Relaxed structures from a DFT study of Bi at the coincidence interface of Cu(111) with O-terminated α-Al2O3(0001)

They can include metastable forms and reference structures, such as a clean host or a free molecule. Learned potentials proposed many of the starting structures, and made any amorphous part.

A periodic cell (Al32BiCu89O60), relaxed in r2SCAN with the first 33 atoms held:
182
Lattice="8.8491 2.1896 0 -6.3208 6.5688 0 -5.0566 1.4597 24.2337" pbc="T T T"
Al -5.668 4.018 20.464
Al -1.266 5.081 20.464
Al -8.868 7.306 20.464
Al -4.425 8.388 20.479
Al -0.605 2.545 20.688
Al 3.775 3.622 20.688
Al -3.803 5.859 20.688
Al 0.632 6.928 20.709
O 2.323 3.228 21.606
O -3.418 7.313 21.606
O -5.859 8.053 21.606
O -2.062 2.115 21.668
O -4.718 2.909 21.668
O -0.275 4.017 21.669
O -2.702 4.812 21.668
O -5.242 5.409 21.669
O -1.436 9.169 21.669
O 1.787 5.976 21.751
O -7.97 6.215 21.751
O -0.77 6.404 21.751
Cu -3.16 3.279 22.769
Cu 0.541 5.309 23.058
Cu -6.769 5.469 23.058
Cu -0.724 7.817 23.058
Cu -5.756 3.238 23.263
Cu -1.898 5.547 23.263
Cu -8.148 7.62 23.263
Cu -0.692 3.242 23.363
Cu 1.855 3.245 23.362
Cu -4.363 5.435 23.363
Cu -5.639 7.639 23.362
Cu -10.747 7.728 23.363
Cu -3.169 7.71 23.362
Cu -3.163 3.295 0.855
Cu 0.624 1.148 1.034
Cu 3.119 1.079 1.038
Cu -0.657 3.3 1.041
Cu 1.936 3.277 1.04
Cu 4.437 3.309 1.048
Cu -4.421 5.464 1.048
Cu 3.19 5.502 1.049
Cu 6.918 3.308 1.052
Cu -1.898 5.45 1.053
Cu 0.647 5.477 1.126
Cu -0.649 7.662 1.126
Cu 1.889 7.69 1.124
Cu -0.643 0.409 3.117
Cu -1.913 2.598 3.069
Cu 0.631 2.595 3.075
Cu 3.169 2.567 3.088
Cu 5.689 2.582 3.128
Cu -3.176 4.753 3.077
Cu -0.643 4.772 3.117
Cu 1.92 4.761 3.113
Cu 4.446 4.771 3.077
Cu -1.92 6.943 3.118
Cu 3.158 6.949 3.118
Cu -4.448 6.955 3.086
Cu 0.628 6.957 3.158
Cu -0.639 1.875 5.131
Cu 1.889 1.861 5.119
Cu 3.18 4.046 5.144
Cu -1.918 4.067 5.144
Cu 0.626 4.059 5.132
Cu -5.697 6.222 5.146
Cu -3.185 6.241 5.147
Cu 4.428 1.865 5.158
Cu -4.424 4.046 5.16
Cu 5.702 4.061 5.163
Cu -0.651 6.248 5.173
Cu 1.894 6.226 5.172
Cu 0.635 8.433 5.185
Cu 0.632 1.105 7.144
Cu 1.882 3.328 7.144
Cu -1.875 1.139 7.235
Cu -3.157 3.346 7.236
Cu -0.671 3.344 7.151
Cu 4.444 3.348 7.218
Cu -4.425 5.52 7.235
Cu 0.6 5.524 7.206
Cu 3.174 5.524 7.207
Cu -1.935 5.561 7.211
Cu -3.157 7.74 7.185
Cu -0.631 7.725 7.228
Cu 1.906 7.681 7.222
Cu 0.519 2.563 9.088
Cu 3.112 2.689 9.234
Cu -0.76 4.772 9.193
Cu 1.887 4.78 9.152
Cu -4.35 7.065 9.233
Cu -1.922 2.545 9.307
Cu 5.686 2.624 9.291
Cu -5.658 4.79 9.33
Cu -3.16 4.832 9.331
Cu 4.438 4.844 9.285
Cu -6.881 6.903 9.272
Cu 0.645 7.018 9.278
Cu -1.866 7.08 9.304
Cu 1.381 2.546 11.216
Cu -0.86 1.408 11.35
Cu 3.122 4.285 11.254
Cu -3.361 1.74 11.362
Cu -1.946 3.678 11.44
Cu -4.367 4.195 11.384
Cu -6.808 5.397 11.417
Cu -2.487 6.048 11.388
Cu -0.363 7.971 11.391
Cu -2.65 8.428 11.409
Bi 0.514 5.16 11.488
Cu -4.902 6.722 11.479
O 0.438 1.544 12.806
O -2.011 2.124 12.826
O 2.392 3.234 12.796
O 4.138 5.028 12.807
O -0.731 6.426 12.752
O -3.441 7.213 12.821
O -1.457 9.184 12.805
O -0.347 3.925 12.887
O -2.761 4.796 12.881
O -5.196 5.388 12.851
O 1.702 5.952 12.926
O 0.963 8.304 12.859
Al -8.841 7.277 13.819
Al -4.417 8.38 13.817
Al -5.651 3.975 13.852
Al -1.302 5.092 13.888
Al 3.805 3.626 14.035
Al -0.624 2.515 14.072
Al -3.804 5.82 14.067
Al 0.649 6.94 14.12
O -3.518 1.727 15.035
O 0.907 2.827 15.042
O -4.806 7.012 15.043
O -3.041 8.733 15.027
O -1.637 3.712 15.075
O -4.301 4.351 15.063
O 2.792 4.806 15.053
O -6.668 5.008 15.081
O 0.107 5.458 15.065
O -2.265 6.118 15.059
O -7.469 7.625 15.05
O -0.389 8.1 15.056
Al -3.158 3.26 15.939
Al 1.269 4.365 15.936
Al -6.311 6.553 15.946
Al -1.901 7.657 15.943
Al -5.686 4 16.41
Al -1.262 5.096 16.424
Al -8.845 7.283 16.395
Al -4.425 8.383 16.39
O 2.243 3.358 17.244
O -3.257 7.314 17.244
O -5.935 7.907 17.245
O -2.184 2.257 17.255
O -4.52 2.93 17.257
O -0.095 4.03 17.262
O -2.774 4.622 17.262
O -5.344 5.543 17.264
O 1.653 5.719 17.268
O -7.685 6.215 17.266
O -0.918 6.642 17.271
O -1.504 9.003 17.253
Al -0.629 2.541 18.132
Al 3.791 3.636 18.13
Al -3.791 5.833 18.134
Al 0.635 6.923 18.146
Al -3.161 3.275 18.594
Al 1.268 4.366 18.601
Al -6.319 6.564 18.602
Al -1.898 7.655 18.602
O 0.75 2.861 19.433
O -4.756 6.87 19.433
O -2.944 8.856 19.432
O -3.677 1.78 19.461
O -1.605 3.577 19.461
O -4.197 4.472 19.463
O 2.822 4.693 19.457
O -6.837 5.072 19.49
O 0.234 5.563 19.489
O -2.396 6.147 19.458
O -7.378 7.748 19.458
O -0.348 7.954 19.49

A periodic cell (Al32Cu90O60), relaxed in r2SCAN with the first 33 atoms held:
182
Lattice="8.8491 2.1896 0 -6.3208 6.5688 0 -5.0566 1.4597 24.2337" pbc="T T T"
Al -5.668 4.018 20.464
Al -1.266 5.081 20.464
Al -8.868 7.306 20.464
Al -4.425 8.388 20.479
Al -0.605 2.545 20.688
Al 3.775 3.622 20.688
Al -3.803 5.859 20.688
Al 0.632 6.928 20.709
O 2.323 3.228 21.606
O -3.418 7.313 21.606
O -5.859 8.053 21.606
O -2.062 2.115 21.668
O -4.718 2.909 21.668
O -0.275 4.017 21.669
O -2.702 4.812 21.668
O -5.242 5.409 21.669
O -1.436 9.169 21.669
O 1.787 5.976 21.751
O -7.97 6.215 21.751
O -0.77 6.404 21.751
Cu -3.16 3.279 22.769
Cu 0.541 5.309 23.058
Cu -6.769 5.469 23.058
Cu -0.724 7.817 23.058
Cu -5.756 3.238 23.263
Cu -1.898 5.547 23.263
Cu -8.148 7.62 23.263
Cu -0.692 3.242 23.363
Cu 1.855 3.245 23.362
Cu -4.363 5.435 23.363
Cu -5.639 7.639 23.362
Cu -10.747 7.728 23.363
Cu -3.169 7.71 23.362
Cu -3.161 3.281 0.87
Cu 0.627 1.134 1.052
Cu 3.126 1.065 1.052
Cu -0.653 3.286 1.06
Cu 1.935 3.264 1.053
Cu 4.439 3.296 1.06
Cu 6.924 3.296 1.066
Cu -4.419 5.45 1.06
Cu -1.895 5.437 1.066
Cu 0.648 5.464 1.14
Cu 3.188 5.488 1.066
Cu -0.646 7.649 1.14
Cu 1.893 7.676 1.14
Cu -0.636 0.385 3.145
Cu 3.175 2.539 3.111
Cu -1.906 2.57 3.105
Cu 0.637 2.568 3.111
Cu -3.17 4.721 3.106
Cu 1.92 4.734 3.144
Cu 4.448 4.74 3.105
Cu -4.44 6.925 3.111
Cu -1.913 6.914 3.145
Cu 5.696 2.555 3.15
Cu -0.638 4.744 3.151
Cu 0.633 6.93 3.187
Cu 3.162 6.922 3.151
Cu -0.626 1.839 5.184
Cu 1.901 1.82 5.157
Cu 4.441 1.823 5.189
Cu -4.423 3.993 5.201
Cu -1.906 4.021 5.201
Cu 0.628 4.019 5.189
Cu 3.18 4 5.184
Cu 5.71 4.016 5.2
Cu -5.688 6.187 5.189
Cu -3.173 6.191 5.185
Cu -0.642 6.208 5.218
Cu 1.9 6.184 5.218
Cu 0.651 8.396 5.218
Cu 0.653 1.064 7.211
Cu 1.876 3.281 7.21
Cu -3.137 7.681 7.211
Cu -1.854 1.087 7.283
Cu -3.153 3.279 7.285
Cu -0.648 3.293 7.26
Cu 4.458 3.293 7.259
Cu -4.418 5.441 7.262
Cu 3.149 5.44 7.283
Cu -1.904 5.498 7.284
Cu 0.603 5.475 7.275
Cu 1.916 7.623 7.275
Cu -0.6 7.686 7.275
Cu 0.584 2.439 9.242
Cu 3.108 2.655 9.241
Cu -4.289 6.933 9.246
Cu -1.901 2.497 9.345
Cu 1.756 4.705 9.319
Cu -3.102 4.751 9.347
Cu 4.396 4.776 9.346
Cu -6.84 6.816 9.321
Cu -1.841 7.072 9.322
Cu 5.723 2.608 9.369
Cu -5.641 4.688 9.371
Cu -0.688 4.728 9.37
Cu 0.641 6.928 9.378
Cu -1.046 1.224 11.401
Cu -1.741 3.699 11.424
Cu 5.347 4.027 11.425
Cu -4.231 4.292 11.425
Cu 2.856 4.664 11.403
Cu 0.358 5.459 11.43
Cu -2.438 6.133 11.4
Cu 2.043 7.421 11.431
Cu -0.499 7.898 11.429
Cu 0.917 3.088 11.463
Cu -5.034 6.905 11.46
Cu -2.836 8.598 11.461
O 0.417 1.581 12.792
O -2.035 2.157 12.832
O 4.857 2.638 12.816
O 2.431 3.217 12.792
O -0.294 3.972 12.817
O -2.752 4.814 12.832
O 4.155 5.053 12.832
O -5.194 5.412 12.816
O 1.696 5.934 12.799
O -0.761 6.503 12.798
O -3.481 7.225 12.791
O 0.962 8.346 12.799
Al -5.695 4.003 13.824
Al -1.265 5.111 13.823
Al -8.842 7.288 13.824
Al -4.425 8.387 13.816
Al 0.632 6.928 14.043
Al -0.634 2.558 14.052
Al 3.802 3.639 14.052
Al -3.8 5.827 14.052
O -3.522 1.737 15.042
O 0.903 2.838 15.029
O -1.645 3.736 15.042
O -4.315 4.362 15.042
O 2.777 4.823 15.035
O -6.689 5.022 15.039
O 0.114 5.462 15.039
O -2.263 6.122 15.035
O -4.811 7.017 15.029
O -7.467 7.648 15.036
O -0.377 8.109 15.039
O -3.045 8.738 15.028
Al -3.16 3.278 15.925
Al 1.262 4.375 15.925
Al -6.321 6.56 15.925
Al -1.894 7.659 15.925
Al -5.691 4.006 16.39
Al -1.265 5.106 16.389
Al -8.847 7.292 16.389
Al -4.425 8.387 16.385
O -2.184 2.268 17.247
O -4.524 2.938 17.247
O 2.24 3.366 17.237
O -0.101 4.039 17.248
O -2.774 4.63 17.247
O -5.349 5.548 17.248
O -3.257 7.316 17.237
O -5.937 7.912 17.237
O -1.504 9.007 17.248
O 1.651 5.727 17.257
O -7.687 6.222 17.257
O -0.918 6.646 17.257
Al -0.629 2.549 18.125
Al 3.791 3.641 18.125
Al -3.794 5.836 18.125
Al 0.632 6.928 18.138
Al -3.16 3.279 18.585
Al 1.268 4.371 18.593
Al -6.321 6.567 18.593
Al -1.9 7.656 18.593
O 0.749 2.866 19.429
O -4.758 6.871 19.429
O -2.945 8.858 19.429
O -3.677 1.783 19.459
O -1.607 3.579 19.459
O -4.197 4.474 19.459
O 2.821 4.695 19.456
O -6.837 5.074 19.487
O 0.233 5.565 19.487
O -2.396 6.149 19.456
O -7.378 7.75 19.456
O -0.349 7.955 19.487

A periodic cell (Al32BiCu89O60), relaxed in r2SCAN with the first 33 atoms held:
182
Lattice="8.8491 2.1896 0 -6.3208 6.5688 0 -5.0566 1.4597 24.2337" pbc="T T T"
Al -5.668 4.018 20.464
Al -1.266 5.081 20.464
Al -8.868 7.306 20.464
Al -4.425 8.388 20.479
Al -0.605 2.545 20.688
Al 3.775 3.622 20.688
Al -3.803 5.859 20.688
Al 0.632 6.928 20.709
O 2.323 3.228 21.606
O -3.418 7.313 21.606
O -5.859 8.053 21.606
O -2.062 2.115 21.668
O -4.718 2.909 21.668
O -0.275 4.017 21.669
O -2.702 4.812 21.668
O -5.242 5.409 21.669
O -1.436 9.169 21.669
O 1.787 5.976 21.751
O -7.97 6.215 21.751
O -0.77 6.404 21.751
Cu -3.16 3.279 22.769
Cu 0.541 5.309 23.058
Cu -6.769 5.469 23.058
Cu -0.724 7.817 23.058
Cu -5.756 3.238 23.263
Cu -1.898 5.547 23.263
Cu -8.148 7.62 23.263
Cu -0.692 3.242 23.363
Cu 1.855 3.245 23.362
Cu -4.363 5.435 23.363
Cu -5.639 7.639 23.362
Cu -10.747 7.728 23.363
Cu -3.169 7.71 23.362
Cu -3.14 3.24 0.853
Cu 3.145 1.025 1.041
Cu 0.645 1.098 1.044
Cu 1.957 3.219 1.023
Cu 4.46 3.259 1.044
Cu -4.401 5.41 1.04
Cu -1.877 5.394 1.045
Cu -0.633 3.248 1.052
Cu 6.946 3.258 1.058
Cu 0.668 5.428 1.124
Cu 3.209 5.452 1.054
Cu -0.627 7.61 1.124
Cu 1.914 7.64 1.133
Cu -0.589 0.314 3.132
Cu -1.858 2.49 3.086
Cu 0.683 2.497 3.085
Cu 3.213 2.466 3.077
Cu 5.739 2.479 3.118
Cu -3.131 4.634 3.065
Cu -0.599 4.67 3.122
Cu 1.96 4.661 3.11
Cu 4.492 4.664 3.073
Cu -4.4 6.845 3.082
Cu -1.876 6.832 3.108
Cu 3.204 6.849 3.13
Cu 0.672 6.857 3.161
Cu 1.962 1.703 5.113
Cu 4.496 1.708 5.128
Cu 0.68 3.919 5.146
Cu 3.236 3.894 5.131
Cu -3.115 6.055 5.128
Cu -0.547 1.735 5.165
Cu -4.363 3.869 5.162
Cu -1.841 3.897 5.156
Cu 5.781 3.902 5.152
Cu -5.619 6.079 5.168
Cu -0.588 6.1 5.174
Cu 1.957 6.081 5.183
Cu 0.718 8.294 5.178
Cu 1.92 3.149 7.117
Cu -3.066 7.475 7.121
Cu -1.748 0.96 7.233
Cu -3.069 3.121 7.235
Cu -0.562 3.149 7.247
Cu 4.554 3.154 7.157
Cu -4.34 5.266 7.219
Cu -1.819 5.312 7.214
Cu 0.674 5.344 7.23
Cu 3.213 5.298 7.236
Cu -5.574 7.484 7.203
Cu 2.003 7.498 7.243
Cu -0.509 7.558 7.191
Cu 3.194 2.419 8.968
Cu 0.705 2.251 9.243
Cu -4.223 6.665 9.244
Cu -1.693 6.836 9.154
Cu -1.811 2.357 9.321
Cu -5.574 4.511 9.343
Cu -2.996 4.542 9.301
Cu 1.862 4.5 9.27
Cu 4.454 4.587 9.271
Cu -6.775 6.681 9.324
Cu 0.77 6.751 9.304
Cu -0.475 9.031 9.271
Cu -0.562 4.548 9.353
Cu 2.888 4.965 11.349
Cu -2.116 5.956 11.279
Cu -0.274 7.739 11.297
Cu -1.219 1.091 11.376
Cu -1.649 3.613 11.402
Cu -4.164 4.588 11.393
Cu -6.718 5.195 11.423
Cu 0.432 5.39 11.41
Cu -5.17 7.011 11.425
Bi -2.78 8.658 11.44
Cu -3.503 2.144 11.478
Cu 0.765 3.054 11.457
O 0.391 1.605 12.831
O 2.395 3.25 12.831
O -2.763 4.86 12.819
O -5.209 5.463 12.844
O 1.683 5.953 12.824
O -0.788 6.549 12.784
O -3.528 7.272 12.81
O 0.949 8.371 12.797
O -2.047 2.176 12.854
O 4.837 2.696 12.913
O -0.292 4.005 12.853
O 4.128 5.076 12.868
Al -5.701 4.041 13.836
Al -1.285 5.144 13.82
Al -8.831 7.312 13.848
Al -4.48 8.416 13.88
Al 0.622 6.955 14.043
Al -0.656 2.591 14.063
Al 3.786 3.695 14.123
Al -3.81 5.844 14.058
O -1.663 3.77 15.049
O -6.703 5.049 15.048
O 0.097 5.492 15.04
O -2.276 6.156 15.033
O -0.384 8.132 15.049
O -3.524 1.762 15.074
O 0.876 2.865 15.064
O -4.325 4.386 15.057
O 2.757 4.859 15.065
O -4.817 7.035 15.055
O -7.473 7.674 15.054
O -3.068 8.77 15.06
Al -3.168 3.306 15.942
Al 1.241 4.404 15.944
Al -6.331 6.579 15.94
Al -1.903 7.683 15.935
Al -5.7 4.026 16.403
Al -1.276 5.127 16.391
Al -8.854 7.313 16.407
Al -4.432 8.407 16.419
O -2.188 2.288 17.259
O -4.531 2.956 17.258
O 2.231 3.388 17.253
O -0.112 4.06 17.256
O -2.78 4.648 17.252
O -5.357 5.565 17.258
O 1.641 5.745 17.266
O -7.694 6.238 17.266
O -0.925 6.663 17.259
O -3.262 7.329 17.25
O -5.945 7.927 17.252
O -1.511 9.022 17.258
Al -0.635 2.565 18.133
Al 3.786 3.656 18.134
Al -3.8 5.847 18.132
Al 0.623 6.942 18.144
Al -3.164 3.287 18.593
Al 1.264 4.383 18.603
Al -6.326 6.576 18.603
Al -1.905 7.663 18.6
O 0.746 2.873 19.431
O -4.76 6.877 19.433
O -2.949 8.864 19.431
O -3.68 1.788 19.461
O -1.61 3.585 19.462
O -4.201 4.481 19.46
O 2.819 4.702 19.46
O -6.84 5.08 19.489
O 0.228 5.572 19.488
O -2.398 6.153 19.458
O -7.383 7.758 19.459
O -0.352 7.96 19.488

A periodic cell (Al32BiCu89O60), relaxed in r2SCAN with the first 33 atoms held:
182
Lattice="8.8491 2.1896 0 -6.3208 6.5688 0 -5.0566 1.4597 24.2337" pbc="T T T"
Al -5.668 4.018 20.464
Al -1.266 5.081 20.464
Al -8.868 7.306 20.464
Al -4.425 8.388 20.479
Al -0.605 2.545 20.688
Al 3.775 3.622 20.688
Al -3.803 5.859 20.688
Al 0.632 6.928 20.709
O 2.323 3.228 21.606
O -3.418 7.313 21.606
O -5.859 8.053 21.606
O -2.062 2.115 21.668
O -4.718 2.909 21.668
O -0.275 4.017 21.669
O -2.702 4.812 21.668
O -5.242 5.409 21.669
O -1.436 9.169 21.669
O 1.787 5.976 21.751
O -7.97 6.215 21.751
O -0.77 6.404 21.751
Cu -3.16 3.279 22.769
Cu 0.541 5.309 23.058
Cu -6.769 5.469 23.058
Cu -0.724 7.817 23.058
Cu -5.756 3.238 23.263
Cu -1.898 5.547 23.263
Cu -8.148 7.62 23.263
Cu -0.692 3.242 23.363
Cu 1.855 3.245 23.362
Cu -4.363 5.435 23.363
Cu -5.639 7.639 23.362
Cu -10.747 7.728 23.363
Cu -3.169 7.71 23.362
Cu -3.15 3.28 0.853
Cu 0.637 1.135 1.04
Cu 3.132 1.064 1.04
Cu -0.642 3.284 1.043
Cu 1.947 3.261 1.036
Cu 4.448 3.298 1.042
Cu -4.407 5.452 1.048
Cu 3.202 5.492 1.046
Cu 6.931 3.296 1.052
Cu -1.886 5.435 1.051
Cu 0.659 5.464 1.122
Cu -0.639 7.647 1.123
Cu 1.904 7.679 1.124
Cu -0.615 0.387 3.12
Cu 3.194 2.54 3.083
Cu -1.881 2.569 3.073
Cu 0.662 2.569 3.088
Cu 5.711 2.554 3.116
Cu -3.146 4.72 3.075
Cu -0.613 4.741 3.114
Cu 1.946 4.74 3.104
Cu 4.471 4.746 3.067
Cu -4.421 6.927 3.094
Cu -1.897 6.913 3.116
Cu 0.651 6.935 3.145
Cu 3.186 6.932 3.121
Cu -0.585 1.837 5.149
Cu 1.934 1.82 5.136
Cu -1.863 4.018 5.148
Cu 0.675 4.026 5.139
Cu 3.21 4.007 5.129
Cu 5.739 4.019 5.134
Cu -3.146 6.186 5.15
Cu 4.46 1.819 5.15
Cu -4.387 4.004 5.151
Cu -5.657 6.199 5.171
Cu -0.612 6.204 5.156
Cu 1.924 6.206 5.154
Cu 0.672 8.399 5.168
Cu -1.818 1.095 7.197
Cu 0.701 1.078 7.212
Cu -3.096 3.285 7.194
Cu -0.564 3.296 7.185
Cu 1.928 3.281 7.173
Cu 4.491 3.291 7.174
Cu -4.382 5.448 7.239
Cu -1.859 5.492 7.213
Cu 0.655 5.492 7.198
Cu 3.161 5.48 7.162
Cu -3.108 7.658 7.185
Cu -0.573 7.662 7.198
Cu 1.941 7.654 7.233
Cu 4.362 4.831 9.116
Cu -1.78 2.533 9.202
Cu 3.179 2.621 9.178
Cu 5.798 2.553 9.209
Cu 1.829 4.705 9.235
Cu -0.585 4.758 9.238
Cu 0.674 2.457 9.279
Cu -5.647 4.727 9.327
Cu -3.025 4.745 9.284
Cu -6.825 6.86 9.291
Cu -4.246 6.905 9.27
Cu 0.695 6.938 9.333
Cu -1.791 7.046 9.278
Cu -0.798 1.489 11.323
Cu -1.542 3.896 11.272
Cu -4.258 4.663 11.329
Bi -3.543 1.946 11.404
Cu 2.753 5.072 11.35
Cu -6.812 5.386 11.427
Cu 0.344 5.536 11.383
Cu -2.379 6.201 11.409
Cu -0.509 7.864 11.386
Cu -2.977 8.534 11.428
Cu 1.053 3.227 11.496
Cu -4.995 7.002 11.494
O -2.008 2.122 12.847
O 2.465 3.206 12.816
O -0.287 3.962 12.83
O -2.764 4.786 12.775
O 1.691 5.936 12.817
O -0.781 6.498 12.801
O 0.922 8.328 12.804
O 0.424 1.574 12.859
O 4.861 2.645 12.852
O 4.126 5.062 12.895
O -5.212 5.445 12.866
O -3.456 7.229 12.852
Al -1.281 5.093 13.809
Al -4.415 8.392 13.849
Al -5.713 4.036 13.855
Al -8.808 7.255 13.876
Al 0.616 6.916 14.039
Al -0.61 2.565 14.079
Al 3.774 3.643 14.113
Al -3.807 5.829 14.063
O -1.656 3.73 15.039
O 0.103 5.455 15.041
O -2.266 6.113 15.033
O -3.519 1.731 15.057
O 0.91 2.843 15.059
O -4.319 4.365 15.058
O 2.768 4.836 15.064
O -6.707 5.026 15.059
O -4.805 7.02 15.063
O -7.463 7.652 15.064
O -0.381 8.099 15.059
O -3.043 8.741 15.066
Al -3.165 3.277 15.936
Al 1.253 4.382 15.945
Al -6.319 6.56 15.944
Al -1.896 7.647 15.941
Al -5.695 4.007 16.41
Al -1.269 5.103 16.387
Al -8.85 7.292 16.418
Al -4.427 8.387 16.41
O -2.776 4.629 17.249
O -2.185 2.271 17.257
O -4.525 2.936 17.256
O 2.238 3.369 17.254
O -0.106 4.04 17.254
O -5.352 5.547 17.261
O 1.646 5.728 17.269
O -7.688 6.221 17.271
O -0.921 6.641 17.261
O -3.256 7.312 17.25
O -5.939 7.912 17.255
O -1.506 9.003 17.262
Al -0.631 2.55 18.133
Al 3.789 3.641 18.134
Al -3.794 5.832 18.131
Al 0.627 6.927 18.145
Al -3.161 3.278 18.592
Al 1.267 4.372 18.603
Al -6.322 6.567 18.605
Al -1.903 7.654 18.602
O 0.748 2.866 19.433
O -4.757 6.871 19.433
O -2.946 8.857 19.434
O -3.678 1.782 19.461
O -1.607 3.579 19.461
O -4.198 4.474 19.46
O 2.821 4.696 19.459
O -6.838 5.073 19.491
O 0.231 5.565 19.489
O -2.397 6.146 19.458
O -7.38 7.751 19.46
O -0.351 7.954 19.489

A periodic cell (Al32BiCu89O60), relaxed in r2SCAN with the first 33 atoms held:
182
Lattice="8.8491 2.1896 0 -6.3208 6.5688 0 -5.0566 1.4597 24.2337" pbc="T T T"
Al -5.668 4.018 20.464
Al -1.266 5.081 20.464
Al -8.868 7.306 20.464
Al -4.425 8.388 20.479
Al -0.605 2.545 20.688
Al 3.775 3.622 20.688
Al -3.803 5.859 20.688
Al 0.632 6.928 20.709
O 2.323 3.228 21.606
O -3.418 7.313 21.606
O -5.859 8.053 21.606
O -2.062 2.115 21.668
O -4.718 2.909 21.668
O -0.275 4.017 21.669
O -2.702 4.812 21.668
O -5.242 5.409 21.669
O -1.436 9.169 21.669
O 1.787 5.976 21.751
O -7.97 6.215 21.751
O -0.77 6.404 21.751
Cu -3.16 3.279 22.769
Cu 0.541 5.309 23.058
Cu -6.769 5.469 23.058
Cu -0.724 7.817 23.058
Cu -5.756 3.238 23.263
Cu -1.898 5.547 23.263
Cu -8.148 7.62 23.263
Cu -0.692 3.242 23.363
Cu 1.855 3.245 23.362
Cu -4.363 5.435 23.363
Cu -5.639 7.639 23.362
Cu -10.747 7.728 23.363
Cu -3.169 7.71 23.362
Cu -3.148 3.287 0.855
Cu 0.638 1.141 1.035
Cu 3.136 1.066 1.043
Cu -0.642 3.293 1.046
Cu 1.95 3.265 1.036
Cu 4.452 3.299 1.045
Cu -4.409 5.454 1.048
Cu 6.932 3.303 1.056
Cu -1.884 5.443 1.058
Cu 0.66 5.47 1.128
Cu 3.202 5.493 1.05
Cu -0.636 7.653 1.134
Cu 1.901 7.683 1.129
Cu -0.617 0.399 3.119
Cu 3.201 2.547 3.083
Cu -1.879 2.588 3.078
Cu 0.662 2.58 3.081
Cu 5.72 2.567 3.134
Cu -3.148 4.739 3.083
Cu 1.948 4.742 3.113
Cu -0.611 4.759 3.128
Cu 4.481 4.756 3.067
Cu -4.421 6.936 3.087
Cu -1.893 6.926 3.134
Cu 3.183 6.931 3.12
Cu 0.656 6.941 3.17
Cu 1.941 1.84 5.119
Cu -0.59 1.86 5.145
Cu 0.668 4.038 5.147
Cu 3.239 4.025 5.127
Cu -5.66 6.189 5.142
Cu 4.476 1.845 5.171
Cu -4.384 4.015 5.157
Cu 5.762 4.044 5.158
Cu -1.874 4.057 5.156
Cu -3.147 6.219 5.166
Cu -0.612 6.23 5.199
Cu 1.934 6.192 5.184
Cu 0.683 8.412 5.197
Cu 0.699 1.038 7.118
Cu 1.983 3.337 7.124
Cu -1.811 1.105 7.25
Cu -3.11 3.317 7.231
Cu -0.636 3.348 7.177
Cu 4.538 3.338 7.201
Cu -4.381 5.457 7.225
Cu 0.635 5.502 7.233
Cu 3.215 5.479 7.227
Cu 1.95 7.625 7.24
Cu -3.092 7.711 7.2
Cu -1.884 5.538 7.262
Cu -0.567 7.713 7.259
Cu 3.337 2.709 9.205
Cu -1.968 2.533 9.326
Cu -3.058 4.733 9.335
Cu 4.442 4.831 9.317
Cu 1.884 4.878 9.256
Cu -6.859 6.747 9.313
Cu -4.166 6.835 9.263
Cu -1.785 7.096 9.329
Bi 0.685 2.463 9.382
Cu 5.793 2.619 9.364
Cu -5.576 4.731 9.357
Cu -0.69 4.856 9.354
Cu 0.659 6.959 9.353
Cu -1.131 1.108 11.435
Cu 5.301 4.014 11.424
Cu -4.207 4.305 11.434
Cu 2.873 4.702 11.389
Cu 0.356 5.542 11.408
Cu -2.393 6.11 11.399
Cu 2.059 7.383 11.427
Cu -0.495 7.925 11.443
Cu -1.745 3.666 11.453
Cu -5.024 6.845 11.487
Cu -2.846 8.558 11.46
Cu 0.907 3.246 11.699
O 0.42 1.603 12.783
O -2.039 2.147 12.841
O -4.688 2.862 12.845
O 2.468 3.207 12.83
O -5.209 5.403 12.842
O 1.683 5.912 12.817
O -0.772 6.51 12.814
O -3.49 7.217 12.796
O 0.972 8.336 12.825
O -1.459 9.199 12.826
O -0.34 3.983 12.901
O -2.765 4.819 12.852
Al -5.702 3.989 13.836
Al -8.846 7.283 13.84
Al -4.426 8.376 13.833
Al -1.29 5.129 13.855
Al -0.649 2.556 14.082
Al 3.805 3.634 14.068
Al -3.814 5.819 14.065
Al 0.627 6.92 14.059
O 0.898 2.832 15.043
O 2.773 4.816 15.049
O -4.819 7.012 15.039
O -7.472 7.643 15.05
O -3.048 8.732 15.046
O -3.524 1.732 15.057
O -1.658 3.737 15.071
O -4.323 4.356 15.057
O -6.695 5.014 15.052
O 0.102 5.466 15.063
O -2.279 6.124 15.055
O -0.382 8.105 15.052
Al -3.17 3.276 15.941
Al 1.255 4.372 15.935
Al -6.326 6.554 15.936
Al -1.898 7.657 15.94
Al -5.696 4.003 16.399
Al -1.272 5.101 16.409
Al -8.85 7.29 16.402
Al -4.428 8.386 16.396
O 2.237 3.364 17.246
O -3.262 7.315 17.249
O -5.941 7.909 17.245
O -2.188 2.265 17.259
O -4.528 2.935 17.256
O -0.103 4.036 17.259
O -2.78 4.627 17.262
O -5.354 5.545 17.256
O 1.647 5.724 17.266
O -7.69 6.218 17.265
O -0.923 6.644 17.269
O -1.507 9.004 17.258
Al -0.632 2.545 18.131
Al 3.787 3.639 18.13
Al -3.799 5.835 18.131
Al 0.629 6.925 18.144
Al -3.163 3.278 18.593
Al 1.266 4.369 18.599
Al -6.323 6.566 18.599
Al -1.903 7.654 18.601
O 0.748 2.864 19.433
O -4.76 6.87 19.433
O -2.946 8.857 19.433
O -3.679 1.782 19.463
O -1.608 3.578 19.463
O -4.199 4.474 19.463
O 2.819 4.694 19.459
O -6.838 5.073 19.49
O 0.232 5.564 19.49
O -2.398 6.148 19.461
O -7.379 7.749 19.459
O -0.35 7.954 19.49
